Relaxed structures from a DFT study of an O vacancy holding one H in amorphous InGaZnO4 of low density (4.75 g/cm³)

They can include metastable forms and reference structures, such as a clean host or a free molecule. Learned potentials proposed many of the starting structures, and made any amorphous part.

A periodic cell (24 Ga, 1 H, 24 In, 95 O and 24 Zn atoms, charge -1), relaxed in HSE06:
168
Lattice="13.9141 0 0 0 13.9141 0 0 0 13.9141" pbc="T T T"
Zn 7.787 13.769 0.073
In 11.155 0.357 0.16
O 12.055 2.191 0.205
O 11.069 8.809 0.188
Zn 2.192 9.873 0.244
Zn 4.854 1.471 0.349
O 3.587 5.894 0.296
O 6.859 1.563 0.527
In 7.314 7.434 0.468
O 4.215 13.566 0.546
H 7.725 9.437 0.6
In 13.251 8.507 0.696
In 10.944 10.942 0.682
O 6.831 12.248 0.691
O 1.411 8.185 0.823
O 0.244 5.48 0.876
Zn 9.307 4.889 1.216
Zn 4.483 7.51 1.186
O 12.992 10.533 1.226
O 4.902 3.251 1.548
O 11.254 4.354 1.492
Zn 1.923 6.36 1.451
O 8.953 6.711 1.641
Ga 5.291 12.605 1.674
Zn 10.407 7.94 1.911
Zn 6.706 2.697 2.113
Zn 12.712 5.551 2.145
O 2.111 10.817 2.053
O 11.243 0.417 2.234
O 6.132 7.016 2.263
O 12.291 7.502 2.303
In 11.627 2.481 2.478
O 8.082 4.127 2.524
O 4.972 11.027 2.69
O 3.772 8.293 2.788
In 0.227 11.193 2.796
Ga 9.46 11.059 2.889
O 2.735 5.542 3.036
Zn 4.087 4.11 3.061
Zn 7.576 6.016 3.087
O 9.598 9.23 3.103
Ga 3.414 10.071 3.145
O 5.738 13.433 3.304
O 13.527 13.045 3.471
O 13.347 2.553 3.615
Ga 11.623 13.24 3.705
O 7.045 2.072 3.932
O 10.172 2.588 4.007
O 12.579 5.348 4.039
O 7.958 11.451 3.958
Ga 6.159 11.724 3.983
O 10.726 11.756 3.984
Ga 8.473 3.252 4.112
In 4.853 7.048 4.051
O 5.629 5.113 4.237
Zn 12.645 7.278 4.34
O 3.948 2.836 4.577
Ga 1.86 5.87 4.637
O 8.403 6.794 4.634
O 0.758 7.343 4.576
O 0.002 10.204 4.571
In 13.884 0.827 4.678
In 5.362 1.228 4.746
O 2.888 9.829 4.893
Ga 13.239 3.949 4.957
In 9.466 8.48 4.984
Ga 1.271 8.994 5.144
O 11.926 0.368 5.209
O 1.098 4.361 5.311
O 3.428 6.207 5.609
O 11.407 8.103 5.557
O 5.559 11.075 5.597
O 8.308 4.175 5.666
O 4.375 13.74 5.821
O 1.505 1.188 5.854
In 10.839 1.997 5.923
Zn 2.248 2.909 5.855
O 5.82 7.547 5.905
Zn 8.522 11.568 5.864
In 4.734 4.354 5.969
Zn 13.902 11.409 6.158
O 12.42 3.141 6.337
In 7.439 6.089 6.263
O 8.239 9.552 6.302
O 1.648 12.201 6.493
O 5.786 2.095 6.81
In 6.071 9.428 6.776
Ga 5.418 12.578 6.759
Zn 2.63 13.823 6.779
O 9.146 1.54 6.948
O 9.869 12.383 6.913
O 7.193 12.857 6.858
O 1.208 9.13 6.991
Zn 4.039 7.24 7.109
Zn 11.947 9.026 7.09
In 7.596 2.973 7.15
In 2.795 10.641 7.219
O 3.393 3.513 7.323
O 12.562 10.866 7.296
O 6.174 4.864 7.435
O 4.132 9.106 7.609
O 8.601 6.801 7.885
O 4.249 11.969 8.032
In 8.725 13.703 8.012
Ga 4.423 2.241 8.132
Zn 8.601 8.779 8.189
In 11.023 11.582 8.401
O 3.484 0.735 8.501
O 10.351 9.449 8.474
O 8.62 3.739 8.744
O 6.846 9.498 8.735
O 12.856 8.489 8.824
Ga 0.645 9.12 8.752
O 4.127 6.59 8.897
Ga 8.644 5.536 9.195
O 1.607 10.68 9.169
O 7.781 0.758 9.622
In 5.309 5.152 9.634
O 9.954 12.921 9.623
O 5.208 3.016 9.65
Zn 3.485 8.142 9.745
In 4.229 13.214 9.762
O 1.519 8.047 9.948
Ga 11.54 9.152 9.911
O 6.124 12.187 9.891
Ga 5.93 10.37 10.037
Zn 8.179 2.548 10.098
O 7.159 5.744 10.287
O 11.634 10.898 10.403
O 4.13 9.881 10.501
O 9.772 5.313 10.64
Ga 2.374 10.746 10.826
Ga 7.074 13.457 10.815
O 5.469 0.45 11.214
O 10.99 7.978 11.174
Ga 5.506 2.299 11.34
Zn 11.308 6.11 11.326
O 3.018 12.439 11.253
In 10.178 12.037 11.459
O 7.265 2.976 11.704
O 4.6 5.168 11.67
Ga 1.26 8.076 11.788
O 6.328 9.954 11.798
O 1.485 6.011 12.013
O 3.294 7.944 11.973
In 8.173 5.36 12.071
O 8.068 12.643 12.115
O 1.437 9.928 12.189
Ga 3.274 6.159 12.374
Ga 4.67 9.239 12.438
O 12.32 4.974 12.501
O 9.459 10.332 12.506
Ga 9.992 8.566 12.607
O 13.512 7.651 12.659
O 4.504 2.646 12.798
O 8.68 7.328 12.753
Ga 13.9 5.844 13.038
Zn 3.736 12.428 13.018
O 11.333 12.487 13.149
Zn 8.26 2.473 13.329
O 9.538 4.022 13.326
In 7.514 10.775 13.255
O 9.309 0.881 13.485
O 3.9 10.568 13.491
Ga 11.389 3.803 13.595
O 5.488 8.079 13.612
In 5.11 4.451 13.691
O 6.983 5.305 13.764

A periodic cell (24 Ga, 24 In, 96 O and 24 Zn atoms), relaxed in r2SCAN:
168
Lattice="13.9141 0 0 0 13.9141 0 0 0 13.9141" pbc="T T T"
O 12.044 2.365 0.041
O 11.155 8.834 0.348
Zn 2.269 9.938 0.279
Zn 4.87 1.517 0.399
O 3.714 5.955 0.369
In 11.304 10.977 0.439
O 6.915 1.667 0.518
O 4.25 13.622 0.594
O 6.892 12.407 0.741
In 7.445 7.717 0.761
O 1.548 8.203 0.828
In 13.376 8.416 0.787
O 0.274 5.597 0.921
O 13.216 10.504 1.114
Zn 9.171 4.984 1.164
Zn 4.565 7.57 1.229
O 8.164 9.807 1.174
O 11.197 4.486 1.436
Zn 2.025 6.401 1.496
O 4.952 3.261 1.588
Ga 5.315 12.629 1.708
O 9.031 6.783 1.799
O 10.983 0.595 1.928
Zn 10.528 7.934 2.093
O 2.186 10.842 2.097
Zn 6.739 2.682 2.164
Zn 12.73 5.52 2.177
O 10.402 11.781 2.197
In 11.528 2.576 2.336
O 6.155 7.092 2.399
O 12.397 7.477 2.436
O 8.056 4.173 2.552
Ga 8.939 10.603 2.667
O 4.989 11.016 2.703
O 3.733 8.27 2.822
In 0.295 11.187 2.8
Zn 4.106 4.091 3.079
O 2.773 5.535 3.088
O 13.288 12.994 3.112
Ga 11.396 13.134 3.075
Zn 7.542 6.001 3.174
Ga 3.437 10.048 3.204
O 13.322 2.432 3.333
O 9.937 9.263 3.394
O 5.763 13.416 3.367
O 7.072 2.073 3.976
O 10.14 2.648 3.956
O 7.917 11.353 4
Ga 6.11 11.695 4.043
O 12.529 5.188 4.068
In 4.771 7.008 4.11
Ga 8.45 3.318 4.153
O 5.636 5.096 4.316
O 3.947 2.771 4.538
Zn 12.655 7.121 4.455
In 13.542 0.715 4.597
O 0.002 10.167 4.56
Ga 1.825 5.755 4.681
O 8.352 6.812 4.702
O 0.739 7.247 4.667
In 5.383 1.186 4.774
Ga 13.251 3.688 4.777
O 11.511 13.88 4.767
O 2.884 9.754 4.958
O 1.062 4.186 5.225
In 9.525 8.377 5.192
Ga 1.245 8.931 5.173
O 1.39 0.99 5.546
O 5.485 11.008 5.634
In 10.671 1.63 5.698
Zn 2.218 2.681 5.677
O 8.28 4.195 5.729
O 3.366 6.116 5.685
O 11.46 7.905 5.732
O 4.304 13.706 5.815
O 12.575 2.387 5.923
Zn 8.394 11.467 5.943
In 4.672 4.27 6.005
O 5.726 7.513 5.987
Zn 13.895 11.295 6.233
In 7.345 6.074 6.303
O 8.196 9.514 6.382
O 1.61 12.139 6.501
Zn 2.521 13.805 6.67
O 5.749 2.077 6.835
O 9.787 12.4 6.826
Ga 5.328 12.543 6.77
O 7.108 12.841 6.789
O 9.073 1.513 6.929
In 6.001 9.382 6.869
O 1.087 9.157 7.026
In 7.562 2.985 7.218
O 3.254 3.36 7.23
Zn 3.98 7.144 7.18
Zn 12.008 8.932 7.191
In 2.773 10.6 7.244
O 12.413 10.828 7.194
O 6.11 4.818 7.505
O 4.051 9.021 7.717
O 8.581 6.818 7.876
In 8.592 13.692 7.992
Ga 4.332 2.191 8.129
O 4.258 11.87 8.082
Zn 8.568 8.763 8.277
In 10.907 11.556 8.344
O 3.41 0.66 8.445
O 10.333 9.414 8.534
O 8.634 3.776 8.799
O 6.827 9.486 8.81
Ga 0.693 9.099 8.852
O 4.089 6.558 8.981
O 12.877 8.531 8.957
Ga 8.652 5.586 9.222
O 1.633 10.683 9.219
O 7.716 0.838 9.607
O 9.784 12.87 9.558
O 5.07 2.995 9.663
In 5.321 5.132 9.676
Zn 3.59 8.214 9.751
O 6.172 12.249 9.847
In 4.217 13.211 9.753
O 1.621 8.058 10.025
Ga 11.537 9.24 9.989
Ga 5.984 10.444 10.105
Zn 8.118 2.612 10.156
O 7.155 5.85 10.295
O 11.601 11.009 10.385
O 4.201 9.94 10.573
O 9.766 5.534 10.687
Ga 7.063 13.526 10.825
Ga 2.424 10.774 10.873
O 5.43 0.455 11.261
O 11.007 8.132 11.316
O 3.028 12.483 11.282
Ga 5.413 2.317 11.368
Zn 11.344 6.267 11.356
In 10.123 12.119 11.434
O 7.134 3.071 11.694
O 4.715 5.21 11.745
Ga 1.367 8.109 11.873
O 6.433 10.05 11.868
In 8.134 5.627 12.119
O 1.591 6.07 12.094
O 3.432 8.002 12.083
O 8.062 12.665 12.106
O 1.507 9.963 12.25
Ga 3.385 6.207 12.442
O 12.358 5.101 12.467
Ga 4.759 9.337 12.524
O 13.574 7.7 12.687
Ga 10.038 8.668 12.781
O 9.634 10.494 12.76
O 4.472 2.689 12.863
O 8.626 7.562 12.893
Zn 3.787 12.538 13.023
O 9.236 1.01 13.1
Ga 0.046 5.889 13.054
O 11.384 12.628 13.06
Zn 8.217 2.639 13.268
O 9.496 4.172 13.265
In 7.559 10.882 13.374
Ga 11.343 3.98 13.525
O 3.963 10.688 13.535
In 5.23 4.474 13.747
In 11.091 0.584 13.778
O 5.658 8.37 13.824
O 7.075 5.418 13.893
Zn 7.797 13.905 13.894

A periodic cell (24 Ga, 1 H, 24 In, 95 O and 24 Zn atoms, charge +1), relaxed in r2SCAN:
168
Lattice="13.9141 0 0 0 13.9141 0 0 0 13.9141" pbc="T T T"
O 12.06 2.291 0.024
O 6.193 8.981 0.131
O 3.665 5.857 0.28
O 11.106 8.77 0.338
Zn 2.33 9.925 0.332
Zn 4.863 1.446 0.36
O 6.914 1.588 0.468
In 11.278 10.9 0.494
In 7.287 7.2 0.567
O 4.129 13.585 0.556
O 6.744 12.449 0.845
O 0.321 5.73 0.948
O 1.542 8.288 0.92
In 13.371 8.373 0.872
O 13.212 10.465 1.129
Zn 9.358 4.869 1.298
O 11.303 4.431 1.429
Zn 2.228 6.529 1.435
O 4.896 3.166 1.541
H 7.364 12.308 1.584
O 8.981 6.686 1.725
Zn 5.356 8.991 1.833
Ga 5.014 12.6 1.769
O 10.978 0.564 1.925
Zn 10.452 7.876 2.046
Zn 6.708 2.668 2.097
Zn 12.8 5.511 2.199
O 2.203 10.97 2.155
In 11.569 2.515 2.341
O 10.575 11.743 2.317
O 6.258 7.3 2.444
O 8.018 4.162 2.518
O 12.312 7.451 2.455
Ga 8.927 10.721 2.498
O 5.002 10.91 2.69
O 3.829 8.449 2.836
In 0.255 11.213 2.806
Zn 4.104 4.073 3.03
O 2.868 5.644 3.098
O 13.356 13.058 3.14
Ga 11.468 13.16 3.118
Zn 7.564 6.033 3.207
O 9.689 9.222 3.215
O 13.345 2.433 3.357
Ga 3.287 10.12 3.362
O 5.593 13.37 3.352
O 7.032 2.006 3.895
O 10.119 2.629 3.92
O 7.915 11.441 3.93
In 4.685 6.941 3.997
Ga 8.406 3.258 4.107
O 12.508 5.184 4.072
Ga 6.115 11.719 4.063
O 5.634 5.086 4.209
O 3.929 2.803 4.527
Zn 12.596 7.105 4.458
O 0.699 7.252 4.643
O 13.855 10.205 4.574
In 13.577 0.741 4.654
Ga 1.819 5.783 4.66
O 8.458 6.755 4.713
O 11.553 0.001 4.801
In 5.337 1.204 4.78
Ga 13.249 3.702 4.788
In 9.493 8.441 5.103
O 2.768 9.764 5.057
O 1.073 4.207 5.182
Ga 1.119 8.932 5.221
O 1.399 1.029 5.625
O 5.414 10.995 5.585
In 10.668 1.664 5.698
Zn 2.217 2.718 5.713
O 8.21 4.157 5.663
O 3.355 6.117 5.678
O 11.429 8 5.67
O 4.262 13.707 5.803
O 12.565 2.431 5.946
O 5.718 7.491 5.891
Zn 8.402 11.48 5.887
In 4.67 4.306 5.963
In 7.347 6.075 6.273
O 8.172 9.536 6.323
Zn 13.832 11.344 6.267
O 1.566 12.15 6.514
Ga 5.288 12.533 6.743
O 7.072 12.838 6.684
Zn 2.503 13.802 6.727
O 5.747 2.038 6.805
In 5.97 9.352 6.801
O 9.777 12.393 6.821
O 9.047 1.481 6.893
O 1.03 9.125 7.056
In 7.543 2.965 7.185
O 3.286 3.388 7.233
Zn 3.956 7.172 7.159
Zn 11.99 8.917 7.199
O 12.382 10.819 7.245
In 2.722 10.595 7.263
O 6.103 4.814 7.456
O 4.042 9.038 7.679
O 8.573 6.795 7.854
In 8.534 13.656 7.948
Ga 4.347 2.184 8.105
O 4.214 11.885 8.06
Zn 8.539 8.737 8.228
In 10.814 11.485 8.362
O 3.417 0.667 8.46
O 10.313 9.344 8.515
O 8.64 3.744 8.738
O 6.804 9.453 8.74
Ga 0.666 9.09 8.867
O 4.099 6.582 8.953
O 12.864 8.483 8.976
Ga 8.648 5.546 9.176
O 1.568 10.697 9.215
O 7.765 0.814 9.598
O 5.162 2.954 9.613
In 5.293 5.112 9.635
O 9.499 12.615 9.589
O 6.215 12.253 9.721
In 4.245 13.206 9.744
Zn 3.682 8.192 9.852
Ga 11.495 9.171 9.985
Ga 6.001 10.455 10.021
Zn 8.179 2.582 10.116
O 1.656 8.118 10.065
O 7.152 5.783 10.257
O 11.543 10.943 10.396
O 4.213 10.029 10.515
O 9.782 5.367 10.633
Ga 2.446 10.748 10.818
Ga 7.132 13.442 10.768
O 5.506 0.396 11.243
O 3.004 12.475 11.249
Ga 5.483 2.262 11.309
Zn 11.334 6.141 11.308
O 10.977 8.004 11.27
In 10.034 11.98 11.464
O 4.578 5.09 11.645
O 7.205 3.064 11.673
Ga 1.178 8.162 11.846
O 6.487 10.131 11.789
In 8.145 5.388 12.04
O 3.924 7.98 11.997
O 1.606 6.296 12.14
O 7.977 12.599 12.198
O 1.643 9.909 12.274
Ga 3.438 6.279 12.414
O 12.408 5.068 12.47
Ga 4.907 9.431 12.524
O 13.473 7.739 12.727
O 9.558 10.309 12.723
O 4.468 2.544 12.776
O 8.622 7.36 12.84
Ga 10.026 8.502 12.752
O 9.281 1 12.988
Zn 3.723 12.501 12.971
Ga 0.051 5.937 13.085
O 11.268 12.523 13.093
Zn 8.252 2.602 13.277
O 9.526 4.132 13.328
Ga 11.398 3.916 13.509
In 7.6 10.65 13.521
O 4.045 10.684 13.627
In 5.023 4.362 13.664
O 6.901 5.282 13.734
Zn 7.753 13.911 13.666
In 11.081 0.516 13.772

A periodic cell (24 Ga, 1 H, 24 In, 95 O and 24 Zn atoms, charge +1), relaxed in HSE06:
168
Lattice="13.9141 0 0 0 13.9141 0 0 0 13.9141" pbc="T T T"
O 6.232 9.004 0.111
O 3.616 5.813 0.254
O 11.072 8.851 0.315
Zn 2.307 9.886 0.338
Zn 4.846 1.455 0.354
O 6.896 1.559 0.477
In 7.299 7.205 0.541
In 11.294 10.929 0.582
O 4.146 13.571 0.561
O 6.736 12.369 0.803
O 0.315 5.654 0.937
O 1.515 8.258 0.946
In 13.366 8.396 0.875
O 13.225 10.474 1.172
Zn 9.366 4.858 1.284
O 11.304 4.382 1.417
Zn 2.185 6.471 1.421
O 4.897 3.179 1.535
H 7.386 12.039 1.457
O 8.99 6.679 1.695
Zn 5.434 9.031 1.846
Ga 5.061 12.628 1.781
O 11.066 0.559 1.942
Zn 10.43 7.913 2.011
Zn 6.705 2.663 2.094
Zn 12.776 5.508 2.181
O 2.211 10.957 2.152
In 11.587 2.51 2.361
O 6.286 7.299 2.412
O 12.292 7.451 2.409
O 10.657 11.751 2.421
O 8.032 4.153 2.512
Ga 8.958 10.8 2.545
O 5.029 10.942 2.704
O 3.9 8.478 2.845
In 0.29 11.237 2.826
Zn 4.101 4.076 3.034
O 2.864 5.655 3.102
Zn 7.596 6.046 3.186
O 9.653 9.235 3.194
O 13.416 13.077 3.204
Ga 11.534 13.186 3.176
O 13.349 2.462 3.386
Ga 3.317 10.132 3.353
O 5.615 13.399 3.359
O 7.026 2.018 3.903
O 10.124 2.611 3.924
In 4.706 6.947 3.979
O 7.939 11.473 3.99
Ga 8.413 3.252 4.097
O 12.506 5.207 4.064
Ga 6.143 11.759 4.075
O 5.615 5.094 4.196
Zn 12.596 7.126 4.441
O 3.936 2.819 4.547
O 0.703 7.278 4.641
O 13.865 10.224 4.574
In 13.611 0.791 4.682
Ga 1.828 5.815 4.663
O 8.467 6.753 4.712
O 11.609 0.052 4.843
In 5.337 1.232 4.799
Ga 13.253 3.748 4.805
O 2.761 9.802 5.034
In 9.483 8.45 5.07
O 1.073 4.247 5.196
Ga 1.132 8.955 5.217
O 8.221 4.158 5.648
O 11.412 8.03 5.64
O 5.456 11.034 5.598
O 1.414 1.06 5.658
In 10.694 1.705 5.719
Zn 2.216 2.76 5.744
O 3.367 6.143 5.667
O 4.305 13.72 5.823
O 5.742 7.496 5.863
Zn 8.408 11.485 5.947
O 12.568 2.492 5.969
In 4.669 4.342 5.959
In 7.362 6.081 6.268
O 8.186 9.52 6.312
Zn 13.837 11.354 6.261
O 1.571 12.156 6.543
Zn 2.524 13.803 6.73
O 5.766 2.043 6.819
In 5.981 9.357 6.756
Ga 5.314 12.546 6.782
O 7.099 12.824 6.794
O 9.08 1.493 6.907
O 9.806 12.382 6.864
Zn 3.964 7.204 7.148
O 1.062 9.116 7.053
In 7.555 2.969 7.158
O 3.314 3.417 7.24
Zn 11.951 8.928 7.192
In 2.72 10.606 7.281
O 12.412 10.816 7.273
O 6.11 4.829 7.429
O 4.062 9.071 7.621
O 8.557 6.788 7.868
In 8.603 13.672 7.977
Ga 4.362 2.203 8.107
O 4.189 11.919 8.067
Zn 8.532 8.742 8.218
In 10.877 11.508 8.392
O 3.422 0.696 8.472
O 10.301 9.375 8.527
O 8.61 3.731 8.732
O 6.788 9.486 8.693
Ga 0.639 9.079 8.845
O 4.103 6.587 8.936
O 12.843 8.464 8.954
Ga 8.623 5.528 9.175
O 1.535 10.679 9.219
O 7.768 0.775 9.613
O 5.163 2.98 9.614
In 5.28 5.123 9.635
O 9.666 12.719 9.61
O 6.135 12.241 9.772
In 4.191 13.222 9.761
Zn 3.617 8.142 9.886
Ga 11.488 9.155 9.979
Ga 5.913 10.434 9.961
Zn 8.169 2.553 10.103
O 1.597 8.094 10.06
O 7.139 5.757 10.267
O 11.565 10.912 10.421
O 4.144 9.989 10.487
O 9.761 5.344 10.624
Ga 2.402 10.735 10.822
Ga 7.068 13.444 10.776
O 5.464 0.423 11.22
Ga 5.467 2.283 11.305
Zn 11.322 6.113 11.279
O 10.994 7.984 11.267
O 2.978 12.454 11.263
In 10.06 11.97 11.464
O 4.545 5.078 11.629
O 7.208 3.034 11.67
O 6.415 10.062 11.712
Ga 1.126 8.141 11.839
In 8.148 5.374 12.039
O 3.892 7.94 12
O 1.56 6.278 12.124
O 7.954 12.598 12.172
O 1.601 9.879 12.269
Ga 3.386 6.239 12.399
O 12.388 5.046 12.464
Ga 4.867 9.394 12.503
O 9.457 10.277 12.595
Ga 10.018 8.519 12.719
O 4.463 2.562 12.775
O 8.65 7.333 12.837
O 13.452 7.716 12.766
Zn 3.687 12.466 13
O 9.289 0.95 13.082
Ga 0.023 5.908 13.091
O 11.237 12.49 13.138
Zn 8.244 2.552 13.265
O 9.519 4.099 13.323
In 7.55 10.659 13.351
Ga 11.391 3.876 13.492
O 4.01 10.635 13.6
In 5.013 4.37 13.658
O 6.875 5.304 13.7
Zn 7.766 13.863 13.73
In 11.11 0.495 13.794
O 12.078 2.262 13.896

A periodic cell (24 Ga, 1 H, 24 In, 95 O and 24 Zn atoms, charge +1), relaxed in r2SCAN:
168
Lattice="13.9141 0 0 0 13.9141 0 0 0 13.9141" pbc="T T T"
In 11.068 0.354 0.042
Zn 7.731 13.765 0.088
O 11.965 2.193 0.163
O 11.006 8.665 0.204
O 6.341 9.107 0.151
O 3.594 5.886 0.273
Zn 2.294 9.873 0.296
In 11.046 10.787 0.278
Zn 4.797 1.43 0.367
O 6.81 1.559 0.539
In 7.252 7.212 0.525
O 6.656 12.288 0.604
O 4.069 13.578 0.598
In 13.25 8.427 0.824
O 0.289 5.687 0.946
O 1.408 8.302 0.912
O 9.196 11.295 1.109
Zn 9.34 4.878 1.315
O 12.877 10.494 1.254
Zn 2.148 6.549 1.42
O 11.271 4.384 1.477
O 4.821 3.185 1.559
O 8.937 6.706 1.71
Ga 5.189 12.61 1.66
Zn 5.386 9.087 1.804
Zn 10.379 7.918 1.99
O 11.105 0.371 2.125
Zn 6.644 2.702 2.108
O 2.086 10.943 2.087
Zn 12.742 5.528 2.171
In 11.564 2.442 2.396
O 6.241 7.354 2.409
O 12.236 7.475 2.404
O 7.992 4.176 2.522
O 3.812 8.493 2.738
O 4.974 10.949 2.688
In 0.171 11.207 2.795
Ga 9.112 10.972 2.874
Zn 4.059 4.106 3.04
O 2.854 5.694 3.075
Zn 7.497 6.04 3.193
O 9.754 9.324 3.227
Ga 3.245 10.157 3.276
O 5.62 13.424 3.294
O 13.316 2.446 3.469
H 10.573 11.892 3.508
O 13.367 12.987 3.531
Ga 11.512 13.204 3.556
O 6.998 2.056 3.913
O 10.107 2.622 3.94
In 4.665 6.998 3.94
Ga 8.392 3.274 4.103
O 12.504 5.262 4.055
O 7.851 11.483 4.052
Ga 6.038 11.793 4.059
O 5.621 5.135 4.167
Zn 12.611 7.187 4.394
O 3.908 2.86 4.564
Ga 1.822 5.84 4.638
O 0.703 7.297 4.587
O 13.827 10.168 4.556
O 8.454 6.77 4.673
In 5.305 1.238 4.765
Ga 13.255 3.818 4.808
In 13.624 0.865 4.876
O 2.773 9.815 4.992
O 11.634 0.204 5.132
In 9.504 8.435 5.09
O 1.089 4.274 5.186
Ga 1.148 8.956 5.202
O 11.437 8.029 5.631
O 5.446 11.064 5.621
O 8.248 4.181 5.666
O 3.356 6.173 5.65
O 1.442 1.135 5.809
In 10.703 1.939 5.837
Zn 2.228 2.833 5.819
O 5.721 7.504 5.845
O 4.298 13.712 5.803
In 4.681 4.375 5.951
Zn 8.311 11.46 6.028
O 12.587 2.681 6.088
Zn 13.856 11.423 6.131
In 7.369 6.111 6.268
O 8.161 9.498 6.296
O 1.588 12.192 6.487
O 5.728 2.065 6.8
In 5.967 9.359 6.753
O 9.779 12.34 6.816
Ga 5.316 12.577 6.808
O 7.096 12.855 6.84
Zn 2.558 13.817 6.781
O 9.047 1.541 6.913
O 1.112 9.088 7.039
Zn 3.932 7.224 7.139
Zn 12.015 8.96 7.141
In 7.513 2.996 7.173
O 12.484 10.842 7.204
O 3.33 3.495 7.298
In 2.72 10.628 7.252
O 6.114 4.854 7.437
O 4.056 9.084 7.634
O 8.565 6.808 7.886
In 8.654 13.702 7.974
Ga 4.365 2.231 8.121
O 4.17 11.948 8.077
Zn 8.542 8.765 8.213
In 10.949 11.537 8.323
O 10.323 9.391 8.436
O 3.43 0.719 8.487
O 8.605 3.753 8.734
O 6.807 9.514 8.687
Ga 0.661 9.1 8.827
O 4.083 6.614 8.927
O 12.863 8.479 8.909
Ga 8.611 5.547 9.206
O 1.547 10.707 9.202
O 9.897 12.899 9.521
O 7.783 0.794 9.625
O 5.207 2.979 9.628
In 5.251 5.136 9.633
O 6.158 12.274 9.769
In 4.204 13.237 9.788
Zn 3.654 8.181 9.881
Ga 11.468 9.121 9.917
O 1.62 8.11 10.046
Ga 5.933 10.465 9.963
Zn 8.142 2.583 10.101
O 7.112 5.754 10.28
O 11.557 10.873 10.382
O 4.161 10.019 10.476
O 9.731 5.27 10.664
Ga 2.415 10.744 10.815
Ga 7.077 13.48 10.807
O 10.912 7.904 11.144
O 5.469 0.434 11.257
Ga 5.468 2.295 11.34
Zn 11.285 6.044 11.329
O 2.991 12.454 11.293
In 10.079 12.022 11.364
O 4.509 5.077 11.637
O 7.228 3.024 11.718
O 6.458 10.092 11.703
Ga 1.076 8.153 11.804
O 3.986 7.958 11.991
In 8.084 5.265 12.063
O 1.554 6.316 12.142
O 8.091 12.619 12.077
O 1.583 9.881 12.251
Ga 3.39 6.289 12.403
O 12.361 4.996 12.52
Ga 4.932 9.425 12.521
O 9.489 10.233 12.51
Ga 9.924 8.423 12.598
O 13.386 7.713 12.697
O 4.43 2.56 12.79
O 8.559 7.263 12.78
Zn 3.712 12.472 13.027
O 11.321 12.486 13.02
Ga 13.912 5.923 13.094
In 7.592 10.824 13.331
O 9.212 0.874 13.399
Zn 8.198 2.489 13.36
O 9.482 4.046 13.377
Ga 11.353 3.836 13.573
O 4.003 10.611 13.616
In 4.945 4.375 13.692
O 6.828 5.276 13.755
